Relaxed structures: CsCaCl3

One point defect at a time was put into strained CsCaCl3: Ca vacancy; Cs vacancy; Li interstitial. The perfect cell has 30 atoms. Its lattice was held, and the atoms relaxed.

CsCaCl3 (Cmmm), under -1.5% of biaxial strain in the (110) plane (on the ordered crystal's own axes), relaxed in PBE:
{"group": "Cmmm", "cell": {"a": 7.613, "b": 7.818, "c": 5.383}, "sites": [["Ca", "2c", 0, 0.5, 0.5], ["Cl", "2b", 0, 0.5, 0], ["Cl", "4f", 0.25, 0.25, 0.5], ["Cs", "2a", 0, 0, 0]]}

A neutral Ca vacancy in CsCaCl3 (Cmmm), under -1.5% of biaxial strain in the (110) plane (on the ordered crystal's own axes), 30-atom cell, spin-polarized, relaxed in PBE:
{"group": "C2/m", "cell": {"a": 15.637, "b": 10.766, "c": 12.069, "beta": 108.9}, "sites": [["Ca", "2a", 0, 0, 0], ["Ca", "4i", 0.1659, 0, 0.6667], ["Ca", "4i", 0.1681, 0.5, 0.6663], ["Cl", "2c", 0, 0, 0.5], ["Cl", "2d", 0, 0.5, 0.5], ["Cl", "4g", 0, 0.2502, 0], ["Cl", "4i", 0.0828, 0, 0.8338], ["Cl", "4i", 0.0865, 0.5, 0.8305], ["Cl", "4i", 0.1648, 0, 0.1695], ["Cl", "4i", 0.1715, 0.5, 0.1634], ["Cl", "4i", 0.2461, 0.5, 0.4945], ["Cl", "8j", 0.1678, 0.2502, 0.6678], ["Cs", "4e", 0.25, 0.25, 0], ["Cs", "8j", 0.0794, 0.2604, 0.319]]}

A neutral Cs vacancy in CsCaCl3 (Cmmm), under -1.5% of biaxial strain in the (110) plane (on the ordered crystal's own axes), 30-atom cell, relaxed in PBE:
{"group": "C2/m", "cell": {"a": 15.637, "b": 10.766, "c": 12.069, "beta": 108.9}, "sites": [["Ca", "4e", 0.25, 0.25, 0], ["Ca", "8j", 0.0826, 0.2487, 0.3309], ["Cl", "4f", 0.25, 0.25, 0.5], ["Cl", "4h", 0, 0.2584, 0.5], ["Cl", "4i", 0.0838, 0, 0.3488], ["Cl", "4i", 0.0878, 0.5, 0.3343], ["Cl", "4i", 0.2458, 0.5, 0.0029], ["Cl", "8j", 0.0858, 0.2593, 0.8284], ["Cl", "8j", 0.1708, 0.254, 0.1708], ["Cs", "2b", 0, 0.5, 0], ["Cs", "4i", 0.165, 0, 0.671], ["Cs", "4i", 0.1711, 0.5, 0.6684]]}

A neutral Li interstitial in CsCaCl3 (Cmmm), under -1.5% of biaxial strain in the (110) plane (on the ordered crystal's own axes), 30-atom cell, relaxed in PBE:
31
Lattice="5.3829 0 -7.8185 5.3829 0 7.8185 0 -11.4189 3.9092" pbc="T T T"
Cs 5.384 -4.172 -4.429
Cl 5.384 -7.719 -4.181
Cl 5.384 -0.315 -3.855
Cl 2.877 -5.647 -2.078
Cl 7.89 -5.647 -2.078
Cl 2.921 -1.899 -1.996
Li 5.384 -1.907 -2.002
Cl 7.846 -1.899 -1.996
Cl 5.384 -3.51 -0.159
Ca 2.7 -3.816 -0.065
Ca 8.067 -3.816 -0.065
Cs 5.384 -7.611 -0.048
Cl 2.784 -5.758 1.828
Cl 7.983 -5.758 1.828
Cl 2.701 -1.904 1.909
Cl 8.066 -1.904 1.909
Cl 2.88 -9.572 1.979
Cl 7.887 -9.572 1.979
Cs 5.384 -3.838 3.841
Ca 2.692 -7.613 3.863
Ca 8.075 -7.613 3.863
Cl 5.384 -7.508 4.09
Cs 5.384 -11.059 4.336
Cl 2.595 -9.468 5.896
Cl 8.172 -9.468 5.896
Cl 5.384 -3.827 7.62
Ca 2.684 -11.409 7.79
Ca 8.083 -11.409 7.79
Cs 5.384 -7.613 7.772
Cl 5.384 -11.39 7.923
Cs 5.384 -11.385 11.704
